Relaxed structures: In0.6875Ga0.3125As/In0.75Al0.25As0.75Sb0.25 on In0.75Al0.25As(001)

Each layer is strained to the substrate's lattice, and an alloy is one quasirandom cell.

Bulk In0.75Al0.25As0.75Sb0.25, strained in its (001) plane (4 Al, 12 As, 12 In and 4 Sb atoms), relaxed in r2SCAN+rVV10:
32
Lattice="8.4584 0 0 0 8.4584 0 0 0 12.4049" pbc="T T T"
Al 4.143 4.213 0.698
Al 4.217 0.019 0.782
In 0.1 4.112 0.778
In 8.447 0.095 0.863
As 2.227 0.029 2.233
As 6.215 0.018 2.26
As 2.254 4.203 2.263
Sb 6.24 4.22 2.29
In 2.181 2.097 3.822
In 2.169 6.365 3.794
In 6.284 2.017 3.95
In 6.3 6.45 3.93
As 0.046 2.099 5.354
As 0.044 6.365 5.366
As 4.179 2 5.491
As 4.188 6.451 5.502
In 0.085 0.01 6.95
Al 4.14 0.018 6.917
In 0.065 4.225 6.914
In 4.175 4.207 6.906
As 2.243 0.025 8.436
Sb 6.231 0.111 8.53
As 2.139 4.213 8.521
Sb 6.329 4.121 8.624
In 2.258 6.379 9.987
In 2.17 2.084 10.078
In 6.178 6.369 10.193
Al 6.292 2.089 10.291
As 8.415 2.071 11.548
Sb 0.05 6.366 11.622
As 4.266 2.096 11.748
As 4.148 6.365 11.838

A superlattice of the two layers (6 Al, 43 As, 6 Ga, 36 In and 5 Sb atoms), relaxed in r2SCAN:
96
Lattice="8.4584 0 0 0 8.4584 0 0 0 36.3701" pbc="T T T"
In 0.01 4.231 0.591
In 0.039 0.002 0.699
In 4.23 4.247 0.669
Ga 4.207 8.448 0.726
As 6.249 0.006 2.124
As 2.099 4.233 2.175
As 6.37 4.222 2.153
As 2.227 8.457 2.192
In 2.154 2.133 3.734
In 6.311 2.119 3.711
In 2.152 6.328 3.735
In 6.317 6.34 3.67
As 8.455 2.111 5.225
As 8.437 6.35 5.19
As 4.239 2.225 5.338
As 4.263 6.239 5.297
In 4.253 8.443 6.74
In 8.429 8.442 6.743
In 8.432 4.249 6.755
Ga 4.255 4.254 6.765
As 2.218 4.326 8.173
As 2.112 8.363 8.23
As 6.341 0.003 8.321
As 6.239 4.229 8.262
In 2.142 2.122 9.629
Ga 6.306 2.117 9.64
Ga 2.146 6.342 9.616
Ga 6.314 6.342 9.628
As 0 6.314 10.919
As 8.353 2.142 11.005
As 4.231 6.425 11.009
As 4.324 2.027 11.099
In 4.244 4.25 12.509
Ga 4.26 8.432 12.473
In 8.425 8.434 12.484
In 8.433 4.252 12.551
As 2.227 8.455 13.873
As 2.132 4.228 14.041
As 6.226 8.43 13.965
As 6.314 4.246 14.088
In 2.177 2.056 15.508
In 2.177 6.398 15.509
In 6.27 2.081 15.553
In 6.271 6.369 15.596
As 0.012 2.071 16.979
As 0.022 6.378 16.988
As 4.201 2.083 17.205
As 4.192 6.372 17.214
In 0.089 4.226 18.474
Al 4.134 4.229 18.49
Al 4.219 8.456 18.587
In 8.445 8.453 18.567
As 2.219 4.239 20.008
Sb 6.254 4.235 20.036
As 2.201 8.446 19.987
As 6.239 8.451 20.014
In 2.149 2.096 21.53
In 2.168 6.361 21.58
In 6.311 2.014 21.674
In 6.302 6.444 21.699
As 0.049 2.095 23.106
As 0.04 6.363 23.136
As 4.174 1.998 23.186
As 4.194 6.449 23.268
Al 4.139 0.035 24.647
In 4.178 4.187 24.639
In 0.081 0.011 24.707
In 0.063 4.219 24.665
As 2.248 0.029 26.174
Sb 6.223 0.12 26.274
As 2.145 4.209 26.255
Sb 6.325 4.115 26.367
In 2.26 6.377 27.717
In 2.17 2.089 27.812
In 6.174 6.369 27.929
Al 6.294 2.091 28.036
As 8.42 2.077 29.284
Sb 0.053 6.362 29.357
As 4.263 2.1 29.479
As 4.144 6.361 29.572
Al 4.137 4.211 30.837
Al 4.215 0.023 30.907
In 0.109 4.11 30.927
In 0.001 0.099 30.996
As 2.239 0.043 32.372
As 6.214 0.027 32.366
As 2.262 4.191 32.419
Sb 6.235 4.218 32.419
In 2.183 6.376 33.919
In 2.209 2.086 33.999
In 6.303 6.466 34.029
In 6.272 2.008 34.07
As 0.03 2.078 35.465
As 0.041 6.384 35.453
As 4.209 6.469 35.613
As 4.215 1.996 35.677
